Relaxed surfaces of Pt8Ge7Al (Pm)

Miller indices refer to the conventional cell with roughly a = 11.4 Å, b = 3.7 Å, c = 6.1 Å, beta = 90.1°. A slab's termination, or an adsorbate's site, needn't be the most stable one. Unless it was free, the lattice is the bulk crystal's, which may come from another functional.

A (011) slab (3 Al, 21 Ge and 24 Pt atoms), relaxed in RPBE with the first 16 atoms held:
48
Lattice="7.2783 0 0 -0.0178 11.6304 0 0 0 22.855" pbc="T T F"
Ge 2.908 4.004 10.335
Al 6.54 4.738 10.332
Ge 2.911 9.801 10.342
Ge 6.545 10.548 10.34
Pt 4.42 0.005 11.245
Pt 0.768 2.937 11.241
Pt 4.407 5.789 11.243
Pt 0.763 8.737 11.243
Pt 1.395 0.024 11.617
Pt 5.045 2.926 11.626
Pt 1.354 5.822 11.597
Pt 5.021 8.712 11.617
Ge 6.528 1.106 12.52
Ge 2.892 1.848 12.523
Ge 6.469 6.834 12.49
Ge 2.874 7.625 12.518
Ge 4.696 9.841 7.1
Ge 1.068 10.593 7.089
Ge 4.723 3.98 7.152
Al 1.085 4.791 7.54
Pt 2.596 2.895 8.144
Pt 2.546 8.759 8.141
Pt 6.203 0.022 8.17
Pt 6.18 5.835 8.165
Pt 6.851 2.974 8.344
Pt 3.227 5.791 8.347
Pt 6.856 8.815 8.308
Pt 3.202 11.605 8.357
Ge 1.081 1.094 9.179
Ge 4.731 1.848 9.205
Ge 1.056 6.962 9.204
Ge 4.723 7.703 9.154
Al 4.704 4.751 13.606
Ge 1.065 4.031 13.683
Ge 1.057 9.806 13.689
Ge 4.7 10.584 13.699
Pt 2.568 0.074 14.514
Pt 6.207 2.889 14.484
Pt 2.584 5.89 14.516
Pt 6.189 8.672 14.476
Pt 6.885 0.017 14.692
Pt 3.229 2.954 14.68
Pt 6.833 5.832 14.711
Pt 3.212 8.741 14.683
Ge 4.723 1.133 15.708
Ge 1.07 1.867 15.726
Ge 4.686 6.849 15.655
Ge 1.047 7.683 15.737

A (011) slab (3 Al, 21 Ge and 24 Pt atoms), relaxed in RPBE with the first 24 atoms held:
48
Lattice="7.2783 0 0 -0.0178 11.6304 0 0 0 22.855" pbc="T T F"
Ge 1.068 10.593 5.839
Ge 4.723 3.98 5.902
Ge 4.696 9.841 5.85
Al 1.085 4.791 6.29
Pt 6.203 0.022 6.92
Pt 2.596 2.895 6.894
Pt 6.18 5.835 6.915
Pt 2.546 8.759 6.891
Pt 6.851 2.974 7.094
Pt 3.227 5.791 7.097
Pt 6.856 8.815 7.058
Pt 3.202 11.605 7.107
Ge 1.081 1.094 7.929
Ge 4.723 7.703 7.904
Ge 4.731 1.848 7.955
Ge 1.056 6.962 7.954
Ge 2.908 4.004 9.085
Al 6.54 4.738 9.082
Ge 2.911 9.801 9.092
Ge 6.545 10.548 9.09
Pt 4.42 0.005 9.995
Pt 0.768 2.937 9.991
Pt 4.407 5.789 9.993
Pt 0.763 8.737 9.993
Pt 1.355 0.015 10.227
Pt 1.333 5.778 10.207
Pt 4.995 8.717 10.231
Pt 5.011 2.945 10.266
Ge 6.503 6.906 11.135
Ge 6.538 1.191 11.166
Ge 2.899 1.754 11.184
Ge 2.879 7.535 11.17
Al 4.72 4.766 12.334
Ge 1.075 4.023 12.414
Ge 1.059 9.783 12.418
Ge 4.702 10.601 12.425
Pt 2.554 0.063 13.203
Pt 6.204 2.893 13.172
Pt 2.585 5.882 13.213
Pt 6.175 8.675 13.152
Pt 6.893 0.034 13.325
Pt 3.244 2.929 13.322
Pt 3.227 8.718 13.319
Pt 6.852 5.855 13.359
Ge 4.702 6.855 14.346
Ge 4.733 1.136 14.399
Ge 1.078 1.862 14.409
Ge 1.062 7.676 14.433

A (011) slab with O added as an adsorbate (3 Al, 21 Ge, 1 O and 24 Pt atoms), relaxed in RPBE with the first 24 atoms held:
49
Lattice="7.2783 0 0 -0.0178 11.6304 0 0 0 22.855" pbc="T T F"
Ge 4.723 1.133 5.897
Ge 1.07 1.867 5.879
Ge 1.047 7.683 5.868
Ge 4.686 6.849 5.95
Pt 6.885 0.017 6.913
Pt 3.229 2.954 6.925
Pt 6.833 5.832 6.894
Pt 3.212 8.741 6.922
Pt 2.568 0.074 7.091
Pt 6.207 2.889 7.121
Pt 2.584 5.89 7.089
Pt 6.189 8.672 7.129
Ge 1.065 4.031 7.922
Ge 1.057 9.806 7.916
Ge 4.7 10.584 7.906
Al 4.704 4.751 7.999
Ge 6.528 1.106 9.085
Ge 2.892 1.848 9.082
Ge 6.469 6.834 9.115
Ge 2.874 7.625 9.087
Pt 1.395 0.024 9.988
Pt 5.045 2.926 9.979
Pt 1.354 5.822 10.008
Pt 5.021 8.712 9.988
Pt 4.447 0.023 10.207
Pt 0.784 2.921 10.186
Pt 0.781 8.717 10.207
Pt 4.434 5.836 10.269
Ge 2.914 4.035 11.109
Ge 2.901 9.89 11.14
Ge 6.524 10.477 11.137
Al 6.539 4.686 11.163
Ge 1.091 1.035 12.39
Ge 1.034 6.889 12.434
Ge 4.717 7.683 12.419
Ge 4.771 1.981 12.594
Pt 6.963 2.997 13.024
Pt 3.198 5.742 13.06
Pt 6.872 8.811 13.186
Pt 3.245 11.629 13.173
Pt 2.588 2.924 13.291
Pt 6.217 5.784 13.315
Pt 2.54 8.783 13.323
Pt 6.175 11.621 13.307
Al 0.967 4.701 14.33
Ge 4.701 9.821 14.406
Ge 1.068 10.591 14.427
Ge 3.523 4.508 15.304
O 1.788 4.763 15.889

A (011) slab with O added as an adsorbate (3 Al, 21 Ge, 1 O and 24 Pt atoms), relaxed in RPBE with the first 24 atoms held:
49
Lattice="7.2783 0 0 -0.0178 11.6304 0 0 0 22.855" pbc="T T F"
Ge 4.723 1.133 5.897
Ge 1.07 1.867 5.879
Ge 1.047 7.683 5.868
Ge 4.686 6.849 5.95
Pt 6.885 0.017 6.913
Pt 3.229 2.954 6.925
Pt 6.833 5.832 6.894
Pt 3.212 8.741 6.922
Pt 2.568 0.074 7.091
Pt 6.207 2.889 7.121
Pt 2.584 5.89 7.089
Pt 6.189 8.672 7.129
Ge 1.065 4.031 7.922
Ge 1.057 9.806 7.916
Ge 4.7 10.584 7.906
Al 4.704 4.751 7.999
Ge 6.528 1.106 9.085
Ge 2.892 1.848 9.082
Ge 6.469 6.834 9.115
Ge 2.874 7.625 9.087
Pt 1.395 0.024 9.988
Pt 5.045 2.926 9.979
Pt 1.354 5.822 10.008
Pt 5.021 8.712 9.988
Pt 0.787 2.921 10.244
Pt 0.773 8.725 10.205
Pt 4.461 0.041 10.252
Pt 4.454 5.804 10.322
Ge 2.891 9.902 11.145
Ge 2.895 4.062 11.196
Ge 6.529 10.468 11.171
Al 6.532 4.618 11.28
Ge 1.061 1.154 12.34
Ge 4.707 1.899 12.357
Ge 1.048 6.96 12.361
Ge 4.703 7.722 12.411
Pt 3.198 0.001 13.169
Pt 3.194 5.809 13.231
Pt 6.849 8.829 13.23
Pt 6.219 0.037 13.327
Pt 2.534 8.8 13.339
Pt 2.676 2.929 13.387
Pt 6.693 2.944 13.352
Pt 6.194 5.855 13.388
Al 1.079 4.933 14.265
Ge 4.689 9.876 14.407
Ge 1.066 10.64 14.428
Ge 4.703 4.138 14.52
O 1.093 3.325 14.953

A (011) slab with CO added as an adsorbate (3 Al, 1 C, 21 Ge, 1 O and 24 Pt atoms), relaxed in RPBE with the first 24 atoms held:
50
Lattice="7.2783 0 0 -0.0178 11.6304 0 0 0 22.855" pbc="T T F"
Ge 1.068 10.593 5.839
Ge 4.723 3.98 5.902
Ge 4.696 9.841 5.85
Al 1.085 4.791 6.29
Pt 6.203 0.022 6.92
Pt 2.596 2.895 6.894
Pt 6.18 5.835 6.915
Pt 2.546 8.759 6.891
Pt 6.851 2.974 7.094
Pt 3.227 5.791 7.097
Pt 6.856 8.815 7.058
Pt 3.202 11.605 7.107
Ge 1.081 1.094 7.929
Ge 4.723 7.703 7.904
Ge 4.731 1.848 7.955
Ge 1.056 6.962 7.954
Ge 2.908 4.004 9.085
Al 6.54 4.738 9.082
Ge 2.911 9.801 9.092
Ge 6.545 10.548 9.09
Pt 4.42 0.005 9.995
Pt 0.768 2.937 9.991
Pt 4.407 5.789 9.993
Pt 0.763 8.737 9.993
Pt 1.373 0.038 10.236
Pt 1.329 5.779 10.191
Pt 4.994 8.713 10.233
Pt 5.007 2.941 10.262
Ge 6.502 6.89 11.137
Ge 6.543 1.181 11.152
Ge 2.878 7.528 11.16
Ge 2.916 1.773 11.307
Al 4.732 4.685 12.316
Ge 1.082 3.953 12.414
Ge 1.081 9.727 12.404
Ge 4.69 10.533 12.354
Pt 2.565 5.851 13.119
Pt 6.184 8.631 13.136
Pt 2.556 0.022 13.226
Pt 6.234 2.795 13.17
Pt 6.852 5.793 13.348
Pt 3.233 8.689 13.33
Pt 6.867 11.56 13.274
Pt 3.3 2.876 13.621
Ge 4.709 6.829 14.302
Ge 1.06 7.621 14.419
Ge 4.745 0.803 14.493
Ge 0.966 1.712 14.465
C 3.523 3.575 15.394
O 3.653 3.942 16.482

A (011) slab with CO added as an adsorbate (3 Al, 1 C, 21 Ge, 1 O and 24 Pt atoms), relaxed in RPBE with the first 24 atoms held:
50
Lattice="7.2783 0 0 -0.0178 11.6304 0 0 0 22.855" pbc="T T F"
Ge 4.723 1.133 5.897
Ge 1.07 1.867 5.879
Ge 1.047 7.683 5.868
Ge 4.686 6.849 5.95
Pt 6.885 0.017 6.913
Pt 3.229 2.954 6.925
Pt 6.833 5.832 6.894
Pt 3.212 8.741 6.922
Pt 2.568 0.074 7.091
Pt 6.207 2.889 7.121
Pt 2.584 5.89 7.089
Pt 6.189 8.672 7.129
Ge 1.065 4.031 7.922
Ge 1.057 9.806 7.916
Ge 4.7 10.584 7.906
Al 4.704 4.751 7.999
Ge 6.528 1.106 9.085
Ge 2.892 1.848 9.082
Ge 6.469 6.834 9.115
Ge 2.874 7.625 9.087
Pt 1.395 0.024 9.988
Pt 5.045 2.926 9.979
Pt 1.354 5.822 10.008
Pt 5.021 8.712 9.988
Pt 4.454 0.03 10.224
Pt 0.785 8.725 10.199
Pt 0.796 2.936 10.256
Pt 4.401 5.803 10.271
Al 6.528 4.711 11.151
Ge 2.892 9.907 11.151
Ge 6.527 10.471 11.163
Ge 2.907 4.027 11.285
Ge 1.09 7.049 12.334
Ge 1.051 1.114 12.356
Ge 4.705 1.909 12.378
Ge 4.695 7.794 12.425
Pt 3.219 0.025 13.13
Pt 6.844 3.037 13.128
Pt 3.27 5.825 13.196
Pt 6.858 8.858 13.248
Pt 6.175 0.049 13.306
Pt 6.188 5.926 13.292
Pt 2.529 8.855 13.376
Pt 2.58 2.915 13.706
Al 1.074 4.897 13.896
Ge 4.851 4.155 14.493
Ge 4.686 9.906 14.454
Ge 1.022 10.639 14.473
C 2.351 2.348 15.524
O 2.239 2.051 16.636

A (011) slab with CO added as an adsorbate (3 Al, 1 C, 21 Ge, 1 O and 24 Pt atoms), relaxed in RPBE with the first 24 atoms held:
50
Lattice="7.2783 0 0 -0.0178 11.6304 0 0 0 22.855" pbc="T T F"
Ge 4.723 1.133 5.897
Ge 1.07 1.867 5.879
Ge 1.047 7.683 5.868
Ge 4.686 6.849 5.95
Pt 6.885 0.017 6.913
Pt 3.229 2.954 6.925
Pt 6.833 5.832 6.894
Pt 3.212 8.741 6.922
Pt 2.568 0.074 7.091
Pt 6.207 2.889 7.121
Pt 2.584 5.89 7.089
Pt 6.189 8.672 7.129
Ge 1.065 4.031 7.922
Ge 1.057 9.806 7.916
Ge 4.7 10.584 7.906
Al 4.704 4.751 7.999
Ge 6.528 1.106 9.085
Ge 2.892 1.848 9.082
Ge 6.469 6.834 9.115
Ge 2.874 7.625 9.087
Pt 1.395 0.024 9.988
Pt 5.045 2.926 9.979
Pt 1.354 5.822 10.008
Pt 5.021 8.712 9.988
Pt 4.45 0.018 10.218
Pt 0.777 2.919 10.212
Pt 0.783 8.721 10.214
Pt 4.436 5.823 10.291
Ge 2.899 4.051 11.144
Al 6.537 4.66 11.204
Ge 2.887 9.897 11.155
Ge 6.532 10.472 11.159
Ge 1.086 1.101 12.401
Ge 4.746 1.889 12.394
Ge 1.062 6.932 12.393
Ge 4.72 7.733 12.422
Pt 6.878 2.985 13.237
Pt 3.24 5.801 13.175
Pt 6.877 8.814 13.234
Pt 3.228 11.626 13.174
Pt 6.207 0.011 13.32
Pt 6.178 5.837 13.343
Pt 2.59 2.935 13.354
Pt 2.538 8.791 13.351
Al 1.097 4.799 14.121
Ge 4.718 4.014 14.396
Ge 4.696 9.858 14.433
Ge 1.072 10.603 14.45
C 1.151 5.194 16.142
O 1.193 5.414 17.268
